Relaxed structures from a DFT study of interstitial H in AlAs (F-43m)

They can include metastable forms and reference structures, such as a clean host or a free molecule. Learned potentials proposed many of the starting structures, and made any amorphous part.

A periodic cell (Al128As128H, charge +1), relaxed in HSE06:
257
Lattice="-11.3649 11.3649 11.3649 11.3649 -11.3649 11.3649 11.3649 11.3649 -11.3649" pbc="T T T"
Al 11.339 11.358 -11.339
As 12.784 9.943 -9.942
As 9.931 12.788 -9.931
Al 11.363 8.521 -8.521
Al 8.516 11.362 -8.516
As 7.103 7.105 -7.103
As 12.786 7.103 -7.103
As 9.944 9.944 -7.103
As 7.099 12.785 -7.099
Al 5.681 5.697 -5.681
Al 11.368 5.685 -5.681
Al 8.524 8.526 -5.681
Al 5.681 11.364 -5.681
Al 8.524 14.202 -5.682
Al 5.687 17.032 -5.688
As 7.109 4.269 -4.269
As 12.788 4.264 -4.263
As 4.261 7.11 -4.261
As 9.946 7.106 -4.264
As 7.104 9.945 -4.262
As 4.262 12.785 -4.263
As 7.104 15.622 -4.261
As 4.262 18.448 -4.263
Al 11.378 2.848 -2.834
Al 2.836 5.708 -2.836
Al 8.534 5.692 -2.837
Al 14.209 5.684 -2.843
Al 5.685 8.529 -2.839
Al 11.366 8.526 -2.842
Al 2.844 11.365 -2.845
Al 8.524 11.365 -2.841
Al 5.682 14.203 -2.841
Al 2.834 17.035 -2.834
Al 5.733 2.933 -2.75
As 1.382 1.44 -1.382
As 7.109 1.414 -1.414
As 12.788 1.419 -1.419
As 18.466 1.42 -1.421
As 4.243 4.301 -1.382
As 9.946 4.263 -1.42
As 15.625 4.256 -1.427
As 1.414 7.114 -1.414
As 7.105 7.106 -1.42
As 12.784 7.103 -1.423
As 4.263 9.946 -1.421
As 9.945 9.944 -1.421
As 1.427 12.787 -1.427
As 7.103 12.785 -1.421
As 4.263 15.624 -1.419
As 1.42 18.466 -1.42
Al 5.681 0.002 0.014
Al 11.368 0.002 0.002
Al 17.047 -0.001 0
Al 2.836 2.847 0.025
Al 8.534 2.846 0.009
Al 14.209 2.84 0.001
Al 19.883 2.839 0.002
Al -0.001 5.684 0.001
Al 5.689 5.709 0.026
Al 11.367 5.685 0.002
Al 17.05 5.67 -0.013
Al 2.844 8.53 0.002
Al 8.526 8.527 0.002
Al 0.013 11.362 -0.013
Al 5.684 11.366 0
Al 2.842 14.204 0.001
Al 8.521 14.206 -0.002
Al -0.002 17.045 0.002
Al 5.681 17.044 0.002
Al 2.836 19.879 0.009
As 7.103 -1.42 1.423
As 12.786 -1.42 1.42
As 18.467 -1.421 1.421
As 4.261 1.422 1.427
As 9.946 1.419 1.423
As 15.627 1.419 1.42
As 1.414 4.269 1.431
As 7.105 4.263 1.423
As 12.784 4.26 1.42
As 18.465 4.259 1.421
As -1.421 7.103 1.42
As 4.259 7.117 1.434
As 9.946 7.104 1.421
As 15.618 7.082 1.399
As 1.423 9.948 1.421
As 7.104 9.945 1.421
As 12.784 9.943 1.419
As -1.4 12.795 1.399
As 4.264 12.786 1.42
As 9.942 12.784 1.418
As 1.423 15.628 1.42
As -1.422 18.467 1.421
Al 5.681 -2.842 2.843
Al 11.363 -2.838 2.838
Al 17.046 -2.839 2.841
Al 2.838 -0.003 2.846
Al 8.524 0.002 2.843
Al 14.206 0.001 2.841
Al -0.003 2.839 2.847
Al 5.685 2.844 2.846
Al 11.366 2.841 2.843
Al 17.046 2.837 2.84
Al -2.835 5.673 2.835
Al 2.844 5.685 2.847
Al 8.526 5.684 2.844
Al 14.204 5.675 2.841
Al 0.01 8.518 2.835
Al 5.685 8.532 2.849
Al 11.362 8.525 2.842
Al -2.796 11.354 2.796
Al 2.846 11.366 2.841
Al 8.521 11.367 2.841
Al 0.008 14.208 2.841
Al 5.682 14.207 2.841
Al -2.843 17.05 2.842
Al 2.841 17.046 2.843
As -4.211 12.813 4.21
As 7.102 -4.261 4.261
As 12.784 -4.259 4.26
As 4.261 -1.421 4.262
As 9.944 -1.42 4.261
As 15.626 -1.42 4.261
As 1.42 1.42 4.263
As 7.104 1.421 4.262
As 12.786 1.42 4.261
As -1.421 4.259 4.265
As 4.263 4.262 4.263
As 9.945 4.261 4.262
As 15.625 4.257 4.26
As -4.258 7.095 4.258
As 1.423 7.104 4.265
As 7.104 7.104 4.262
As 12.784 7.102 4.26
As -1.412 9.941 4.258
As 4.262 9.948 4.266
As 9.942 9.945 4.262
As 1.425 12.787 4.26
As 7.102 12.786 4.261
As -1.419 15.628 4.26
As 4.263 15.627 4.261
Al -5.378 11.06 5.378
Al 5.682 -5.682 5.681
Al 11.339 -5.656 5.676
Al 2.841 -2.842 5.683
Al 8.515 -2.833 5.679
Al 14.203 -2.836 5.679
Al 0 -0.001 5.683
Al 5.681 0.002 5.681
Al 11.365 0.001 5.681
Al 2.844 2.838 5.682
Al 8.524 2.842 5.683
Al 14.205 2.838 5.683
Al 0.013 5.67 5.679
Al 5.684 5.683 5.683
Al 11.363 5.679 5.684
Al -2.796 8.479 5.671
Al 2.846 8.523 5.683
Al 8.521 8.523 5.684
Al 14.202 8.495 5.7
Al 0.015 11.36 5.677
Al 5.683 11.367 5.684
Al 11.351 11.367 5.684
Al -2.813 14.21 5.7
Al 2.845 14.207 5.683
Al 8.518 14.209 5.679
H -6.447 12.131 6.445
As 7.102 -7.103 7.102
As 12.746 -7.064 7.122
As 4.262 -4.262 7.101
As 9.931 -4.248 7.105
As 1.421 -1.421 7.102
As 7.099 -1.416 7.102
As 12.785 -1.419 7.102
As -1.42 1.419 7.103
As 4.262 1.42 7.102
As 9.945 1.421 7.101
As 1.427 4.256 7.105
As 7.103 4.262 7.102
As 12.784 4.259 7.101
As -1.4 7.082 7.112
As 4.264 7.103 7.103
As 9.942 7.101 7.101
As -4.211 9.893 7.131
As 1.425 9.943 7.104
As 7.102 9.944 7.103
As 12.778 9.938 7.096
As -1.4 12.785 7.102
As 4.262 12.785 7.102
As 9.937 12.786 7.104
As -7.334 13.017 7.334
Al 11.339 -8.518 8.529
Al 8.518 -5.68 8.521
Al 5.681 -2.842 8.519
Al 11.362 -2.835 8.521
Al 2.84 0.001 8.52
Al 8.524 0.001 8.519
Al -0.001 2.84 8.521
Al 5.682 2.842 8.52
Al 11.363 2.839 8.522
Al -2.842 5.675 8.525
Al 2.842 5.684 8.521
Al 8.521 5.681 8.523
Al -5.7 8.495 8.528
Al 0.007 8.524 8.525
Al 5.682 8.523 8.524
Al 11.356 8.514 8.528
Al -2.813 11.383 8.528
Al 2.845 11.366 8.524
Al 8.518 11.362 8.526
Al 5.683 14.203 8.52
Al -8.616 11.314 8.615
As 7.1 -4.261 9.942
As 4.26 -1.422 9.94
As 9.944 -1.417 9.942
As 1.419 1.419 9.941
As 7.104 1.422 9.94
As -1.42 4.26 9.945
As 4.263 4.264 9.941
As 9.945 4.263 9.942
As -4.261 7.102 9.945
As 1.423 7.102 9.945
As 7.103 7.102 9.944
As -1.419 9.943 9.945
As 4.263 9.944 9.944
As 9.942 9.943 9.945
As 9.934 -7.096 9.951
As -7.097 9.938 9.951
Al 5.687 -0.005 11.349
Al 2.839 -2.841 11.357
Al 8.53 -2.847 11.355
Al -0.002 0.002 11.362
Al 2.834 2.848 11.352
Al 8.523 2.843 11.357
Al -0.002 5.685 11.362
Al 5.681 5.685 11.362
Al -2.843 8.525 11.367
Al 2.841 8.526 11.363
Al 8.52 8.521 11.367
As 7.107 -1.424 12.777
As 4.262 1.42 12.765
As -4.262 4.261 12.785
As 1.42 4.263 12.783
As 7.104 4.263 12.784
As -7.102 7.101 12.788
As -1.422 7.104 12.784
As 4.263 7.106 12.783
Al 5.693 -2.886 14.161
Al 2.837 0.018 14.178
Al -0.009 2.846 14.196
Al 5.665 2.845 14.178
Al -2.845 5.684 14.203
Al 2.836 5.692 14.196
As 4.234 -1.472 15.575
As 1.413 1.414 15.62
As -1.423 4.263 15.625
As 4.268 4.269 15.62
Al 2.749 2.933 16.997

A periodic cell (Al128As128H, charge -1), relaxed in HSE06:
257
Lattice="-11.3649 11.3649 11.3649 11.3649 -11.3649 11.3649 11.3649 11.3649 -11.3649" pbc="T T T"
Al 11.368 8.527 -8.524
Al 8.526 11.368 -8.522
As 7.102 7.105 -7.103
As 12.787 7.106 -7.105
As 9.945 9.947 -7.102
As 7.103 12.788 -7.102
Al 11.365 5.685 -5.683
Al 8.523 8.525 -5.682
Al 5.683 11.368 -5.68
As 7.075 4.284 -4.253
As 12.812 4.284 -4.27
As 9.944 7.107 -4.262
As 7.103 9.947 -4.26
As 4.259 12.787 -4.26
As 7.1 15.627 -4.259
Al 11.389 2.917 -2.816
Al 2.853 5.672 -2.836
Al 8.522 5.685 -2.84
Al 14.217 5.695 -2.846
Al 5.681 8.527 -2.837
Al 11.364 8.525 -2.841
Al 2.838 11.368 -2.837
Al 8.52 11.369 -2.838
Al 5.68 14.208 -2.838
Al 2.838 17.043 -2.84
As 1.425 1.422 -1.422
As 12.782 1.43 -1.423
As 4.283 4.242 -1.43
As 9.935 4.284 -1.393
As 15.627 4.265 -1.421
As 1.427 7.097 -1.42
As 7.1 7.106 -1.418
As 12.785 7.105 -1.42
As 4.26 9.947 -1.418
As 9.942 9.947 -1.421
As 1.418 12.787 -1.415
As 7.095 12.785 -1.413
As 4.258 15.625 -1.415
As 1.42 18.462 -1.413
Al 8.493 2.789 -0.055
Al 0.003 0.003 -0.003
Al 11.372 0.008 0.016
Al 17.049 -0.001 0.004
Al 2.854 2.842 -0.002
Al 14.203 2.843 -0.003
Al 19.887 2.839 -0.004
Al 0.001 5.678 -0.003
Al 5.683 5.672 -0.001
Al 11.359 5.695 0.012
Al 2.841 8.526 0.004
Al 8.519 8.527 0.001
Al -0.002 11.364 0.01
Al 5.668 11.37 0.014
Al 2.839 14.207 0.014
Al 0.004 17.036 0.013
As 1.422 -1.418 1.42
As 7.094 -1.416 1.418
As 12.795 -1.422 1.426
As 18.471 -1.419 1.424
As -1.42 1.422 1.419
As 4.282 1.413 1.4
As 9.939 1.429 1.418
As 15.626 1.423 1.42
As 7.112 4.242 1.399
As 1.425 4.26 1.418
As 12.784 4.265 1.422
As 18.468 4.258 1.417
As 4.263 7.1 1.419
As 9.94 7.114 1.43
As 1.429 9.949 1.423
As 7.1 9.947 1.422
As 12.781 9.946 1.418
As -1.416 12.794 1.424
As 4.24 12.778 1.442
As 1.41 15.607 1.443
As 7.097 15.625 1.424
As 4.259 18.465 1.423
Al 5.681 -2.839 2.837
Al 17.047 -2.84 2.842
Al 2.855 0.005 2.827
Al 8.524 -0.001 2.832
Al 14.209 -0.001 2.844
Al 0.002 2.843 2.84
Al 5.684 2.841 2.828
Al 11.358 2.842 2.837
Al 17.045 2.842 2.84
Al 2.838 5.687 2.844
Al 8.519 5.672 2.829
Al 14.205 5.682 2.841
Al 0.001 8.524 2.828
Al 5.678 8.526 2.841
Al 11.363 8.529 2.847
Al 8.519 11.368 2.844
Al 5.669 14.206 2.843
Al 2.84 17.037 2.843
Al 2.787 11.396 2.895
Al 0.029 14.154 2.897
As -1.455 9.922 4.204
As -1.413 15.649 4.235
As 12.784 -4.26 4.262
As 4.262 -1.418 4.26
As 9.94 -1.423 4.26
As 15.629 -1.419 4.266
As 1.427 1.42 4.255
As 7.104 1.422 4.257
As 12.781 1.42 4.259
As -1.419 4.262 4.26
As 4.264 4.26 4.257
As 9.943 4.264 4.261
As 15.622 4.258 4.263
As -4.259 7.094 4.266
As 1.418 7.108 4.264
As 7.102 7.097 4.255
As 12.785 7.105 4.263
As 4.259 9.949 4.253
As 9.942 9.948 4.266
As -4.259 12.794 4.265
As 7.097 12.787 4.264
As 4.239 15.607 4.272
As 1.304 12.668 4.378
Al 11.365 -5.682 5.684
Al 17.035 -5.67 5.688
Al 2.841 -2.838 5.679
Al 8.519 -2.845 5.68
Al 14.2 -2.836 5.684
Al 0.002 0.004 5.68
Al 5.685 0.003 5.679
Al 11.36 -0.001 5.681
Al -2.841 2.846 5.683
Al 2.842 2.843 5.68
Al 8.523 2.839 5.68
Al 14.201 2.839 5.681
Al -0.005 5.689 5.687
Al 5.685 5.678 5.681
Al 11.363 5.683 5.682
Al -2.837 8.547 5.688
Al 2.854 8.524 5.681
Al 8.52 8.52 5.679
Al 5.672 11.364 5.684
Al 2.785 14.153 5.653
Al 8.52 14.204 5.683
Al -2.867 14.282 5.658
Al 5.669 17.036 5.678
Al -0.275 11.17 5.957
As 7.102 -7.101 7.102
As 12.786 -7.101 7.104
As 4.27 -4.25 7.1
As 9.944 -4.261 7.103
As 15.617 -4.251 7.107
As 1.419 -1.418 7.102
As 7.106 -1.417 7.101
As 12.781 -1.417 7.105
As -1.421 1.422 7.103
As 4.263 1.422 7.102
As 9.944 1.421 7.103
As 1.422 4.262 7.101
As 7.106 4.259 7.103
As 12.781 4.259 7.103
As -1.421 7.105 7.103
As 4.266 7.094 7.103
As 9.944 7.104 7.103
As 15.621 7.094 7.104
As -4.32 9.922 7.07
As 1.478 9.922 7.137
As 7.1 9.942 7.1
H -1.422 10.211 7.103
As -7.101 12.794 7.108
As 4.258 12.794 7.098
As -1.421 12.991 7.103
Al -2.569 11.171 8.251
Al 11.367 -8.525 8.524
Al 8.522 -5.682 8.523
Al 5.687 -2.836 8.523
Al 11.368 -2.845 8.527
Al 2.839 0.003 8.521
Al 8.527 -0.001 8.526
Al -0.001 2.846 8.523
Al 5.686 2.839 8.525
Al 11.364 2.84 8.527
Al -2.838 5.689 8.52
Al 2.84 5.681 8.53
Al 8.524 5.683 8.525
Al -5.697 8.524 8.526
Al -0.006 8.547 8.519
Al 5.678 8.524 8.523
Al 11.367 8.52 8.528
Al -8.515 11.364 8.523
Al 2.856 11.373 8.532
Al 8.521 11.364 8.52
Al 5.677 14.207 8.518
Al -5.628 14.154 8.554
As -4.147 12.668 9.829
As 9.944 -7.106 9.941
As 7.103 -4.26 9.945
As 4.258 -1.419 9.941
As 9.947 -1.423 9.947
As 1.419 1.423 9.944
As 7.106 1.42 9.947
As -1.424 4.262 9.947
As 4.265 4.258 9.944
As 9.945 4.264 9.945
As -4.261 7.108 9.943
As 1.416 7.094 9.941
As 7.102 7.105 9.944
As 9.946 9.948 9.941
As 7.1 12.784 9.941
As -7.101 9.949 9.953
As -1.388 9.922 10.002
As 4.266 9.943 9.955
Al -5.63 11.396 11.312
Al 5.681 -5.683 11.365
Al 2.84 -2.84 11.365
Al 8.524 -2.841 11.369
Al -0.003 0.003 11.364
Al 5.678 -0.001 11.363
Al -2.845 2.843 11.367
Al 2.842 2.842 11.367
Al 8.529 2.842 11.37
Al -5.681 5.687 11.363
Al 0.005 5.681 11.365
Al 5.682 5.682 11.366
Al -8.52 8.526 11.366
Al -2.844 8.524 11.379
Al 2.835 8.514 11.359
Al 8.524 8.529 11.36
As 4.261 -4.261 12.785
As 9.944 -4.271 12.781
As 7.092 -1.422 12.781
As -1.423 1.422 12.788
As 4.262 1.423 12.786
As 1.419 4.258 12.79
As 7.103 4.265 12.785
As -1.422 7.094 12.791
As 4.262 7.104 12.786
As 9.947 7.114 12.777
Al 8.517 -5.684 14.207
Al 5.688 -2.851 14.213
Al 2.838 -0.001 14.203
Al 8.515 0.008 14.191
Al 0.001 2.839 14.211
Al 5.685 2.843 14.209
Al -2.843 5.678 14.209
Al 2.841 5.682 14.207
Al 8.528 5.695 14.195
Al -0.001 8.524 14.203
As 4.256 -1.422 15.617
As 1.423 1.42 15.631
As -1.421 4.259 15.631
As 4.26 4.265 15.628
As -4.27 7.097 15.627
Al 5.682 -5.684 17.042
Al 2.844 -2.841 17.048
Al 5.666 0.008 17.04
Al 0.001 -0.001 17.052
Al 2.845 2.842 17.054
As 1.422 -1.423 18.471
As -1.421 1.421 18.468

A periodic cell (Al128As128H, charge +1), relaxed in DD-r2SCAN (12.1% exact exchange):
257
Lattice="-11.335 11.335 11.335 11.335 -11.335 11.335 11.335 11.335 -11.335" pbc="T T T"
Al 11.309 11.328 -11.309
As 12.75 9.916 -9.916
As 9.904 12.754 -9.905
Al 11.332 8.498 -8.498
Al 8.493 11.332 -8.493
As 7.084 7.086 -7.084
As 12.752 7.084 -7.084
As 9.917 9.917 -7.083
As 7.08 12.751 -7.08
Al 5.665 5.681 -5.666
Al 11.338 5.669 -5.666
Al 8.501 8.504 -5.666
Al 5.665 11.334 -5.666
Al 11.334 11.334 -5.667
Al 8.501 14.164 -5.666
Al 5.672 16.988 -5.672
As 7.09 4.257 -4.257
As 12.754 4.252 -4.252
As 9.92 7.087 -4.252
As 7.084 9.919 -4.25
As 4.251 12.751 -4.251
As 4.25 18.4 -4.251
As 4.249 7.091 -4.25
As 7.085 15.581 -4.249
Al 11.347 2.84 -2.827
Al 2.828 5.693 -2.828
Al 8.511 5.677 -2.829
Al 14.171 5.669 -2.835
Al 5.67 8.506 -2.831
Al 11.336 8.503 -2.834
Al 2.836 11.334 -2.836
Al 8.501 11.335 -2.833
Al 5.666 14.165 -2.833
Al 2.826 16.99 -2.827
Al 5.718 2.925 -2.742
As 1.378 1.436 -1.379
As 7.09 1.411 -1.41
As 12.754 1.416 -1.415
As 18.417 1.416 -1.417
As 15.583 4.245 -1.423
As 4.231 4.289 -1.379
As 9.92 4.251 -1.416
As 1.41 7.095 -1.41
As 7.085 7.087 -1.415
As 12.75 7.084 -1.419
As 4.251 9.92 -1.417
As 9.918 9.918 -1.417
As 1.422 12.754 -1.423
As 7.084 12.751 -1.417
As 4.251 15.583 -1.415
As 1.416 18.417 -1.416
Al 5.665 0.002 0.014
Al 11.338 0.002 0.002
Al 17.001 -0.001 0.001
Al 2.828 2.839 0.026
Al 8.511 2.839 0.009
Al 14.171 2.833 0.001
Al 19.83 2.831 0.003
Al -0.002 5.669 0.001
Al 5.673 5.693 0.026
Al 11.337 5.67 0.003
Al 17.005 5.655 -0.012
Al 2.836 8.507 0.003
Al 8.504 8.505 0.002
Al 0.012 11.332 -0.012
Al 5.668 11.336 0.001
Al 2.834 14.166 0.001
Al 8.498 14.168 -0.001
Al -0.003 17 0.003
Al 5.665 16.999 0.002
Al 2.828 19.826 0.009
As 7.084 -1.417 1.419
As 12.752 -1.417 1.416
As 18.418 -1.418 1.418
As 4.249 1.418 1.423
As 9.92 1.415 1.419
As 15.585 1.415 1.417
As 12.75 4.248 1.416
As 18.416 4.248 1.417
As 1.41 4.257 1.428
As 7.086 4.252 1.419
As -1.417 7.084 1.417
As 4.247 7.098 1.43
As 9.919 7.085 1.418
As 15.576 7.064 1.397
As 1.419 9.921 1.417
As 7.085 9.919 1.418
As 12.75 9.917 1.416
As -1.397 12.761 1.397
As 4.252 12.752 1.417
As 9.915 12.75 1.415
As 1.418 15.587 1.416
As -1.418 18.418 1.418
Al 5.665 -2.834 2.836
Al 11.332 -2.83 2.831
Al 17 -2.831 2.834
Al 2.831 -0.003 2.839
Al 8.501 0.002 2.836
Al 14.168 0 2.833
Al -0.003 2.831 2.84
Al 5.67 2.836 2.839
Al 11.336 2.833 2.836
Al 17.001 2.829 2.834
Al -2.828 5.658 2.828
Al 2.836 5.67 2.84
Al 8.504 5.669 2.837
Al 14.166 5.66 2.834
Al 0.009 8.495 2.828
Al 5.67 8.509 2.842
Al 11.332 8.503 2.835
Al -2.79 11.324 2.79
Al 2.838 11.336 2.834
Al 8.498 11.337 2.834
Al 0.007 14.17 2.834
Al 5.667 14.169 2.834
Al -2.836 17.005 2.835
Al 2.833 17.001 2.836
As 7.083 -4.25 4.25
As 12.75 -4.248 4.249
As 9.917 -1.416 4.25
As 15.584 4.246 4.249
As -4.247 7.076 4.247
As 12.75 7.083 4.25
As -1.409 9.914 4.247
As -4.203 12.778 4.202
As 1.421 12.753 4.25
As -1.416 15.587 4.25
As 4.25 -1.417 4.252
As 15.585 -1.416 4.25
As 1.416 1.416 4.252
As 7.084 1.417 4.252
As 12.752 1.416 4.25
As -1.418 4.248 4.254
As 4.251 4.251 4.252
As 9.918 4.25 4.251
As 1.419 7.085 4.254
As 7.085 7.085 4.252
As 4.251 9.922 4.255
As 9.916 9.918 4.251
As 7.083 12.752 4.25
As 4.251 15.585 4.25
Al -5.371 11.038 5.371
Al 5.666 -5.667 5.666
Al 11.309 -5.642 5.661
Al 2.833 -2.834 5.668
Al 8.493 -2.826 5.665
Al 14.166 -2.829 5.665
Al 5.665 0.002 5.667
Al 11.334 0.001 5.666
Al 2.836 2.831 5.667
Al 8.501 2.834 5.668
Al 14.167 2.83 5.668
Al 0.012 5.655 5.665
Al 5.668 5.668 5.668
Al 11.332 5.664 5.669
Al -2.79 8.457 5.657
Al 2.838 8.501 5.669
Al 8.498 8.501 5.669
Al 14.164 8.474 5.685
Al 0.014 11.33 5.663
Al 5.668 11.337 5.669
Al 11.321 11.337 5.669
Al -2.807 14.173 5.685
Al 2.837 14.169 5.669
Al 8.496 14.171 5.665
H -6.431 12.098 6.431
As 7.082 -7.084 7.083
As 12.713 -7.046 7.103
As 4.25 -4.251 7.083
As 9.904 -4.237 7.087
As 1.417 -1.417 7.084
As 7.08 -1.413 7.084
As 12.751 -1.415 7.083
As -1.417 1.415 7.084
As 4.251 1.416 7.084
As 9.918 1.417 7.083
As 1.422 4.245 7.086
As 12.75 4.248 7.083
As 7.084 4.25 7.084
As -1.397 7.064 7.094
As 4.252 7.084 7.084
As 9.915 7.082 7.083
As -4.203 9.87 7.111
As 1.421 9.917 7.086
As 7.083 9.918 7.085
As 12.744 9.912 7.078
As -1.398 12.751 7.084
As 4.251 12.751 7.084
As 9.911 12.753 7.085
As -7.315 12.982 7.315
Al 11.309 -8.496 8.507
Al 8.495 -5.665 8.499
Al 5.666 -2.834 8.497
Al 11.332 -2.828 8.499
Al 2.832 0.001 8.498
Al 8.501 0.001 8.497
Al -0.002 2.833 8.499
Al 5.666 2.834 8.498
Al 11.333 2.831 8.5
Al -2.835 5.66 8.503
Al 2.834 5.669 8.499
Al 8.498 5.666 8.501
Al -5.685 8.474 8.505
Al 0.007 8.502 8.503
Al 5.667 8.501 8.502
Al 11.325 8.491 8.506
Al 2.837 11.336 8.502
Al 8.496 11.332 8.504
Al -2.807 11.352 8.505
Al 5.667 14.166 8.499
Al -8.593 11.283 8.593
As 9.907 -7.078 9.925
As 7.081 -4.25 9.916
As 4.249 -1.418 9.914
As 9.917 -1.414 9.916
As 1.415 1.416 9.915
As 7.085 1.418 9.914
As -1.417 4.248 9.919
As 4.251 4.252 9.916
As 9.918 4.252 9.916
As -4.25 7.083 9.919
As 1.419 7.084 9.919
As 7.084 7.084 9.918
As -7.079 9.912 9.925
As -1.416 9.917 9.919
As 4.251 9.918 9.918
As 9.915 9.916 9.92
Al 2.831 -2.833 11.328
Al 8.507 -2.84 11.325
Al -0.002 0.002 11.332
Al 5.672 -0.005 11.32
Al 2.826 2.841 11.323
Al 8.5 2.836 11.328
Al -0.003 5.67 11.333
Al 5.665 5.669 11.332
Al -2.836 8.503 11.337
Al 2.833 8.503 11.334
Al 8.497 8.498 11.337
As 7.088 -1.421 12.743
As 4.25 1.416 12.733
As 1.416 4.251 12.75
As 4.252 7.087 12.75
As -4.251 4.25 12.751
As 7.085 4.252 12.751
As -7.083 7.082 12.754
As -1.419 7.085 12.751
Al 5.678 -2.878 14.125
Al 2.829 0.017 14.141
Al 5.65 2.838 14.141
Al -0.01 2.839 14.159
Al -2.838 5.669 14.166
Al 2.828 5.677 14.159
As 4.224 -1.465 15.537
As 1.41 1.411 15.58
As -1.42 4.252 15.584
As 4.256 4.257 15.58
Al 2.742 2.925 16.951
